Relaxed surfaces of AgZnBSiO5 (I-4)

Miller indices refer to the conventional cell with roughly a = 14.8 Å, c = 5.0 Å. A slab's termination, or an adsorbate's site, needn't be the most stable one. Unless it was free, the lattice is the bulk crystal's, which may come from another functional.

A (110) slab (4 Ag, 4 B, 20 O, 4 Si and 4 Zn atoms), relaxed in r2SCAN with the first 12 atoms held:
36
Lattice="4.9245 0 0 2.4623 10.4831 0 0 0 24.2659" pbc="T T F"
B 1.955 0.995 10.01
O 2.602 8.364 10.416
O 2.237 0.309 11.165
O 4.281 2.49 11.409
Ag 5.915 7.679 11.583
Zn 3.48 9.417 11.752
Zn 3.48 1.066 12.514
Ag 0.99 2.804 12.683
O 4.281 7.993 12.856
O 7.161 10.174 13.1
O 2.602 2.12 13.849
B 6.88 9.488 14.256
O 5.291 6.231 7.234
B 5.469 7.41 7.857
O 6.737 7.962 7.942
Zn 4.221 5.072 8.156
O 4.443 8.096 8.519
O 4.79 3.482 8.97
Si 2.964 7.628 9.027
O 2.937 1.659 9.321
O 3.054 6.015 9.344
O 0.648 1.05 9.574
Ag 1.558 4.597 9.674
Si 4.411 2.168 9.82
Si 4.411 8.315 14.446
Ag 1.558 5.886 14.592
O 5.573 9.433 14.692
O 3.054 4.468 14.922
O 2.937 8.824 14.945
Si 2.964 2.855 15.239
O 4.79 7.001 15.296
O 4.443 2.387 15.747
Zn 4.221 5.411 16.109
O 1.813 2.522 16.324
B 5.469 3.073 16.408
O 5.291 4.252 17.032

A (211) slab (12 Ag, 12 B, 60 O, 12 Si and 12 Zn atoms), relaxed in r2SCAN with the first 40 atoms held:
108
Lattice="10.7684 0 0 -1.689 12.7125 0 0 0 26.04" pbc="T T F"
O 8.516 0.78 10.928
O -0.812 6.312 10.933
Ag 4.794 2.374 11.212
O 6.243 9.076 11.153
O 1.633 10.47 11.314
Si 7.631 8.381 11.566
O 4.867 12.538 11.909
B 7.617 0.697 11.964
O 1.496 2.482 12.035
O 2.009 5.049 12.082
O 7.365 6.954 12.301
O 8.11 4.066 12.404
Zn 8.935 5.787 12.552
Ag 4.739 9.248 12.615
O 8.462 9.367 12.571
Ag 1.94 7.04 12.732
O 5.66 3.18 12.941
Si 1.606 10.213 12.928
Si 1.681 3.772 13.033
O 7.745 1.525 13.057
O 0.905 8.801 13.238
Si 7.24 3.06 13.305
O 3.125 10.242 13.509
Zn 4.017 12 13.554
O 0.785 11.399 13.711
O 4.109 0.423 13.87
O 0.32 4.062 13.891
B 8.227 9.733 13.877
O 2.901 3.483 14.038
O -0.774 6.152 14.121
Zn 4.402 2.303 14.181
O 7.362 10.764 14.159
Ag 6.686 6.763 14.274
B 1.231 12.575 14.266
Zn -0.321 8.047 14.499
B -0.041 5.133 14.678
O 7.39 3.492 14.881
O 8.83 9.024 14.887
O 5.117 11.787 15.107
Ag 3.667 5.086 15.165
O 7.119 5.318 7.093
Ag 5.016 0.461 7.544
Ag 5.452 6.416 7.766
O 2.919 0.388 7.935
O 6.478 10.192 8.31
B 6.979 11.322 8.432
Si 7.839 5.43 8.465
O 4.194 7.82 8.635
O 7.516 12.48 8.577
O 9.136 6.372 8.674
O 8.489 2.42 8.943
O 6.735 0.273 8.972
O 4.036 2.5 9.099
Ag 3.325 4.387 9.082
Si 8.166 0.926 9.308
Si 2.988 1.215 9.294
O 2.153 6.105 9.27
Zn 5.205 9.265 9.484
O 1.504 1.793 9.76
Si 3.123 7.314 9.775
O 7.423 4.827 9.864
B 9.235 6.93 9.965
O 2.075 8.555 10.045
O 3.646 10.364 10.057
O 8.49 8.05 10.217
Zn 3.719 12.307 10.26
B 2.455 9.803 10.432
O 3.734 0.452 10.548
O 0.02 3.532 10.486
Zn 8.812 3.461 10.538
Zn 0.848 5.32 10.476
B 0.985 2.568 10.743
Ag 5.506 5.592 10.773
O 3.921 7.042 11.16
Ag 4.205 7.966 15.056
O 2.244 0.369 15.37
Si 6.404 10.923 15.478
O 5.587 2.221 15.827
B 6.514 3.245 15.918
O 0.518 5.185 15.927
O 5.454 6.167 15.897
O 5.972 9.418 15.963
Ag 2.92 10.188 15.963
O 0.704 7.752 16.175
Zn 6.009 0.425 16.518
Zn 7.623 8.761 16.54
O 7.26 11.613 16.701
Si 2.776 0.001 16.857
O 2.601 12.244 16.875
O 6.549 4.065 17.015
Si 0.615 6.374 17.056
Ag 0.374 9.582 17.095
Si 6.251 5.651 17.256
O 7.64 6.529 17.321
O 0.106 11.644 17.599
B 8.881 7.071 17.743
O 2.539 1.388 17.762
O 8.936 8.424 17.812
B 6.747 12.375 17.847
O 7.233 0.192 17.876
O -0.794 6.279 17.895
O 1.86 6.202 18.018
B 2.969 2.544 18.1
Zn -1.585 11.936 18.133
Zn 3.541 5.655 18.321
O 3.335 3.649 18.484
O 5.323 5.919 18.522
O 7.675 12.481 18.848

A (101) slab (12 Ag, 12 B, 60 O, 12 Si and 12 Zn atoms), relaxed in r2SCAN with the first 36 atoms held:
108
Lattice="10.7684 0 0 0.563 10.7537 0 0 0 27.726" pbc="T T F"
Ag 2.393 5.184 11.882
O 8.71 7.507 11.873
O 2.461 8.908 11.885
O 6.096 10.253 12.144
B 6.723 0.17 12.288
O 2.837 1.322 12.297
O 9.853 5.485 12.435
Si 1.448 2.097 12.528
Ag 5.412 6.976 12.511
Ag 7.139 3.863 12.723
B 9.121 6.586 12.807
O 1.714 3.603 13.078
Zn 3.936 0.036 13.193
B 2.589 8.666 13.234
O 7.168 0.559 13.528
O 0.591 1.319 13.691
Zn 10.913 4.579 13.767
O 1.69 7.848 13.875
O 3.649 9.215 13.912
O 8.759 6.733 14.127
O 4.828 1.195 14.516
O 9.891 3.033 14.478
O 6.179 7.234 14.454
B 10.495 1.81 14.64
O 7.071 4.734 14.627
Si 6.347 0.787 14.931
Si 7.398 6.299 14.922
O 0.969 5.637 15.133
Zn 4.678 8.139 15.224
Si 1.839 6.981 15.261
O 3.419 6.632 15.42
Zn 8.275 3.411 15.459
O 10.26 1.098 15.795
O 7.048 1.972 15.759
O 6.884 10.179 15.836
Ag 3.215 1.211 15.853
O 6.728 0.533 7.182
O 8.383 6.737 7.263
Ag 6.655 7.975 7.369
O 3.984 2.471 7.532
O 10.738 6.282 7.474
O 4.58 8.621 7.461
Ag 3.983 6.599 7.645
B 7.617 0.906 7.963
B 9.559 6.725 7.954
O 2.78 4.906 8.081
Zn 5.035 1.054 8.237
Si 2.929 3.364 8.231
Ag 6.686 5.459 8.343
B 4.121 9.289 8.549
O 8.376 1.372 8.893
Zn 1.053 5.96 8.94
O 4.869 10.306 9.132
O 1.917 2.652 9.237
O 2.932 8.924 9.195
O 9.626 7.116 9.349
O 6.01 2.129 9.682
O 10.972 4.217 9.827
O 7.352 8.399 9.77
B 0.855 3.07 10.08
Si 7.484 1.816 10.293
O 7.684 5.708 10.341
Si 8.298 7.237 10.301
O 2.125 6.679 10.384
Zn 5.864 9.213 10.522
Si 2.971 8.051 10.577
Zn 9.283 4.614 10.708
O 4.556 7.715 10.763
Ag 4.353 2.047 11.017
O 8.188 3.022 11.032
O 0.591 2.241 11.136
O 7.471 0.468 11.177
O 1.356 7.914 16.506
Ag 1.047 4.172 16.619
O 7.629 6.359 16.553
O 4.886 9.251 16.758
B 6.095 9.871 16.943
O 1.698 0.429 17.037
Si 0.245 1.1 17.246
Ag 4.012 5.818 17.245
O 8.684 4.291 17.257
B 7.906 5.38 17.464
Ag 6.273 2.08 17.756
O 0.4 2.623 17.822
B 1.58 7.628 17.824
Zn 3.35 9.877 17.923
O 6.478 10.238 18.205
O 10.122 0.325 18.349
O 0.789 6.622 18.384
O 2.573 8.209 18.52
O 7.247 5.477 18.712
Zn 9.72 3.49 18.846
Si 5.991 4.656 19.245
O 4.627 5.433 19.238
O 3.668 0.116 19.353
B 9.883 0.888 19.627
O 8.832 1.883 19.626
O 6.162 3.171 19.712
Si 5.604 10.042 19.685
Si 1.025 5.819 19.767
O 10.729 4.709 19.979
Zn 3.755 7.361 19.956
O 5.226 8.505 20.011
Ag 1.794 0.331 20.314
Zn 7.177 1.338 20.25
O 2.267 6.259 20.597
O 6.005 0.057 20.725
O 10.556 0.612 20.715

A (101) slab (12 Ag, 12 B, 60 O, 12 Si and 12 Zn atoms), relaxed in r2SCAN with the first 41 atoms held:
108
Lattice="10.7684 0 0 0.563 10.7537 0 0 0 28.3792" pbc="T T F"
O 5.671 8.77 11.458
O 1.744 3.235 11.832
O 9.3 4.109 11.797
O 8.573 1.563 11.873
Ag 5.467 3.348 11.89
Ag 3.519 6.252 12.593
O 9.836 8.576 12.585
O 3.587 9.977 12.596
O 6.659 0.568 12.855
B 7.849 1.239 12.999
O 3.963 2.39 13.008
O 10.979 6.554 13.146
Si 2.574 3.165 13.239
Ag 6.538 8.044 13.222
Ag 8.265 4.931 13.434
B 10.247 7.655 13.518
O 2.84 4.672 13.789
Zn 5.062 1.105 13.904
B 3.715 9.735 13.945
O 8.294 1.627 14.24
O 1.717 2.388 14.403
Zn 1.27 5.648 14.478
O 2.816 8.916 14.586
O 4.775 10.284 14.623
O 9.885 7.801 14.838
O 5.954 2.263 15.227
O 0.249 4.102 15.189
O 7.305 8.302 15.165
O 8.197 5.802 15.339
B 0.853 2.879 15.351
Si 7.473 1.856 15.642
Si 8.524 7.368 15.633
O 2.095 6.705 15.844
Zn 5.804 9.207 15.935
Si 2.965 8.05 15.972
O 4.545 7.701 16.131
Zn 9.401 4.479 16.17
O 7.447 0.494 16.547
O 0.618 2.166 16.506
O 8.174 3.041 16.47
Ag 4.341 2.28 16.564
Ag 6.99 4.554 7.295
O 9.148 4.134 7.638
O 7.812 2.207 7.865
Ag 9.492 6.125 8.011
O 9.758 8.225 7.991
O 5.144 3.519 8.218
B 8.811 3 8.342
O 1.195 7.495 8.313
Ag 4.968 7.656 8.349
Ag 7.874 9.097 8.296
O 5.772 9.589 8.262
O 3.859 5.899 8.777
B 10.905 8.195 8.774
Si 4.051 4.359 8.935
Zn 6.374 2.049 9.057
B 5.268 10.331 9.288
O 9.421 2.726 9.572
Zn 2.253 6.905 9.714
O 5.436 0.607 9.851
O 3.042 3.607 9.905
O 4.054 9.988 9.9
O 10.928 8.721 10.07
O 7.051 3.273 10.538
O 8.437 9.431 10.496
O 1.409 5.235 10.554
O 9.207 6.846 10.666
B 2.01 4.051 10.772
Si 8.602 2.926 10.962
Si 9.573 8.391 10.956
O 3.257 7.743 11.12
Si 4.092 9.122 11.287
Zn 6.977 10.288 11.262
Zn 10.442 5.609 11.406
O 8.731 7.498 17.246
O 2.434 8.962 17.216
Ag 2.417 5.168 17.25
Ag 5.422 6.124 17.394
O 5.974 10.342 17.444
B 6.524 0.354 17.556
O 2.849 1.463 17.879
Ag 6.738 3.817 17.945
O 9.864 5.47 17.878
Si 1.368 2.17 17.977
B 9.017 6.496 18.139
O 1.612 3.698 18.479
B 2.575 8.612 18.524
Zn 4.371 10.733 18.555
O 6.624 1.1 18.743
O 0.393 1.405 19.02
O 1.86 7.537 19.032
O 8.324 6.545 19.348
O 3.469 9.26 19.296
Zn 10.896 4.642 19.406
B 10.023 1.82 19.722
Si 6.876 5.928 19.715
O 9.847 3.192 20.03
O 9.024 1.045 20.142
O 6.929 4.39 20.15
Si 6.164 0.7 20.256
O 5.857 6.978 20.269
O 5.661 10.301 20.323
Si 2.008 6.884 20.514
Zn 8.037 2.76 20.649
Zn 4.668 8.402 20.592
O 0.973 5.757 20.737
O 6.528 1.739 21.34
O 3.149 7.435 21.41

A (301) slab (12 Ag, 12 B, 60 O, 12 Si and 12 Zn atoms), relaxed in r2SCAN with the first 39 atoms held:
108
Lattice="12.8242 0 0 4.2548 12.0978 0 0 0 24.579" pbc="T T F"
O 3.409 5.949 10.402
O 13.756 6.733 10.724
Ag 3.951 9.294 10.688
Ag 11.255 0.524 10.896
B 8.514 2.467 11.148
O 7.379 1.693 11.179
Ag 11.774 6.705 11.402
O 10.323 11.505 11.391
Si 2.156 5.957 11.462
O 1.767 0.577 11.557
O 9.892 5.789 11.62
Si 8.585 6.723 11.615
O 12.297 3.597 11.797
O 1.688 4.437 11.844
O 6.709 10.4 11.808
O 7.301 5.846 12.14
Si 6.94 0.486 12.201
B 5.986 11.484 12.242
O 9.297 2.614 12.267
Ag 9.954 9.64 12.293
Zn 10.478 4.134 12.383
B 13.404 3.975 12.517
O 16.091 9.641 12.638
O 8.757 7.96 12.657
O 12.574 11.917 12.748
O 2.603 6.735 12.794
B 6.194 6.227 12.86
O 5.795 7.541 12.895
O 11.28 0.124 12.962
Zn 7.131 8.999 13.065
Zn 9.683 1.063 13.443
Zn 3.97 7.948 13.365
O 5.182 11.35 13.351
O 6.071 1.059 13.462
Si 16.418 10.987 13.489
O 5.496 5.298 13.597
O 13.397 3.939 13.891
O 10.92 4.724 14.212
Ag 13.939 7.285 14.177
Ag 5.996 11.331 6.941
O 3.138 0.954 7.164
O 4.603 9.454 7.155
O 9.115 1.412 7.678
Ag 2.681 3.083 7.685
O 10.097 3.871 7.83
O 5.248 0.037 7.956
O 12.775 7.756 8.02
B 4.011 0.527 8.126
B 11.182 4.392 8.228
O 3.946 6.982 8.262
Si 4.687 8.399 8.306
O 2.368 5.248 8.362
Ag 12.822 11.716 8.419
Si 11.631 8.589 8.648
Ag 16.139 11.13 8.626
Si 9.741 2.407 8.71
O 12.273 4.76 8.707
Zn 13.608 6.241 8.791
O 10.233 7.852 8.865
B 3.274 6.007 9.022
O 11.687 10.084 9.075
O 11.206 1.97 9.272
O 5.521 11.439 9.334
O 1.375 2.085 9.417
O 8.673 9.582 9.429
O 3.556 0.527 9.515
B 9.03 8.288 9.48
O 5.707 8.501 9.513
Zn 9.935 11.279 9.544
Si 1.98 0.701 9.931
O 8.878 3.024 9.94
Zn 6.855 10.049 9.884
Zn 12.719 2.926 10.086
O 8.319 7.313 10.109
Ag 12.526 10.194 13.875
B 5.742 0.48 14.681
O 8.939 11.738 14.72
O 7.885 9.377 14.785
O 7.321 3.819 14.951
Si 12.119 4.004 14.988
O 16.017 10.62 15.035
Si 5.969 4.644 15.051
O 9.571 1.202 15.29
O 11.578 2.518 15.427
O 3.893 8.355 15.36
O 12.872 8.732 15.385
O 4.789 3.703 15.642
Ag 9.12 5.152 15.561
Ag 7.362 7.565 15.664
B 15.995 9.45 15.721
O 6.579 0.694 15.774
Zn 7.858 2.188 15.826
Si 8.21 10.654 15.792
B 10.264 2.284 15.851
O 6.085 5.952 16.069
O 12.683 4.834 16.247
Zn 4.316 6.689 16.174
B 3.633 3.985 16.335
O 3.146 5.304 16.446
O 6.852 11.129 16.438
Si 13.502 9.625 16.534
O 9.509 3.064 16.652
Zn 14.2 4.084 16.832
O 15.061 9.373 16.777
O 9.381 10.199 16.824
O 2.853 3.034 16.878
Zn 10.909 11.174 16.86
O 12.657 10.603 17.382

A (301) slab (12 Ag, 12 B, 60 O, 12 Si and 12 Zn atoms), relaxed in r2SCAN with the first 39 atoms held:
108
Lattice="12.8242 0 0 4.2548 12.0978 0 0 0 24.579" pbc="T T F"
O 3.409 5.949 10.402
O 13.756 6.733 10.724
Ag 3.951 9.294 10.688
Ag 11.255 0.524 10.896
B 8.514 2.467 11.148
O 7.379 1.693 11.179
Ag 11.774 6.705 11.402
O 10.323 11.505 11.391
Si 2.156 5.957 11.462
O 1.767 0.577 11.557
O 9.892 5.789 11.62
Si 8.585 6.723 11.615
O 12.297 3.597 11.797
O 1.688 4.437 11.844
O 6.709 10.4 11.808
O 7.301 5.846 12.14
Si 6.94 0.486 12.201
B 5.986 11.484 12.242
O 9.297 2.614 12.267
Ag 9.954 9.64 12.293
Zn 10.478 4.134 12.383
B 13.404 3.975 12.517
O 16.091 9.641 12.638
O 8.757 7.96 12.657
O 12.574 11.917 12.748
O 2.603 6.735 12.794
B 6.194 6.227 12.86
O 5.795 7.541 12.895
O 11.28 0.124 12.962
Zn 7.131 8.999 13.065
Zn 9.683 1.063 13.443
Zn 3.97 7.948 13.365
O 5.182 11.35 13.351
O 6.071 1.059 13.462
Si 16.418 10.987 13.489
O 5.496 5.298 13.597
O 13.397 3.939 13.891
O 10.92 4.724 14.212
Ag 13.939 7.285 14.177
Ag 5.983 11.331 6.946
O 3.136 0.945 7.165
O 4.584 9.465 7.16
O 9.137 1.383 7.694
Ag 2.689 3.079 7.683
O 10.101 3.857 7.825
O 5.249 0.031 7.957
O 12.777 7.753 8.022
B 4.009 0.515 8.127
B 11.184 4.383 8.223
O 3.94 6.989 8.265
Si 4.677 8.41 8.311
O 2.372 5.246 8.361
Ag 12.892 11.681 8.46
Ag 16.105 11.122 8.629
Si 9.752 2.398 8.715
O 12.272 4.759 8.702
Si 11.637 8.584 8.659
Zn 13.611 6.237 8.789
O 10.234 7.856 8.866
B 3.274 6.01 9.022
O 11.704 10.076 9.103
O 11.218 1.976 9.28
O 5.504 11.443 9.337
O 1.388 2.091 9.42
O 8.675 9.584 9.434
O 3.55 0.507 9.515
B 9.031 8.29 9.482
O 5.712 8.506 9.506
Zn 9.944 11.274 9.542
Si 1.975 0.698 9.93
O 8.881 3.019 9.939
Zn 6.854 10.058 9.879
Zn 12.73 2.932 10.086
O 8.32 7.314 10.109
Ag 12.527 10.193 13.874
B 5.743 0.48 14.68
O 8.94 11.735 14.717
O 7.867 9.38 14.793
O 7.32 3.818 14.951
Si 12.119 4.003 14.987
O 16.019 10.619 15.036
Si 5.967 4.642 15.05
O 9.569 1.201 15.291
O 11.577 2.517 15.425
O 3.897 8.355 15.361
O 12.874 8.732 15.386
O 4.787 3.699 15.637
Ag 9.12 5.148 15.558
Ag 7.361 7.558 15.664
B 15.999 9.449 15.721
O 6.578 0.694 15.774
Zn 7.859 2.188 15.826
Si 8.22 10.653 15.791
B 10.263 2.283 15.851
O 6.081 5.948 16.071
O 12.683 4.831 16.248
Zn 4.312 6.686 16.174
B 3.632 3.981 16.332
O 3.144 5.299 16.445
Si 13.507 9.626 16.534
O 6.88 11.15 16.464
O 9.509 3.062 16.653
Zn 14.199 4.078 16.828
O 15.065 9.37 16.778
O 9.398 10.184 16.809
O 2.852 3.029 16.875
Zn 10.918 11.173 16.856
O 12.663 10.604 17.383
